Relaxed crystal structures

PtBe (Pm-3m), relaxed in PBE:
{"group": "Pm-3m", "cell": {"a": 2.846}, "sites": [["Be", "1a", 0, 0, 0], ["Pt", "1b", 0.5, 0.5, 0.5]]}

MgRh (Pm-3m), relaxed in PBE:
{"group": "Pm-3m", "cell": {"a": 3.122}, "sites": [["Mg", "1a", 0, 0, 0], ["Rh", "1b", 0.5, 0.5, 0.5]]}

PtZn (Pm-3m), relaxed in PBE:
{"group": "Pm-3m", "cell": {"a": 3.078}, "sites": [["Zn", "1a", 0, 0, 0], ["Pt", "1b", 0.5, 0.5, 0.5]]}

NiBe (Pm-3m), relaxed in PBE:
{"group": "Pm-3m", "cell": {"a": 2.611}, "sites": [["Be", "1a", 0, 0, 0], ["Ni", "1b", 0.5, 0.5, 0.5]]}

PtAl (Pm-3m), relaxed in PBE:
{"group": "Pm-3m", "cell": {"a": 3.09}, "sites": [["Al", "1a", 0, 0, 0], ["Pt", "1b", 0.5, 0.5, 0.5]]}

CoAl (Pm-3m), relaxed in PBE:
{"group": "Pm-3m", "cell": {"a": 2.852}, "sites": [["Al", "1a", 0, 0, 0], ["Co", "1b", 0.5, 0.5, 0.5]]}
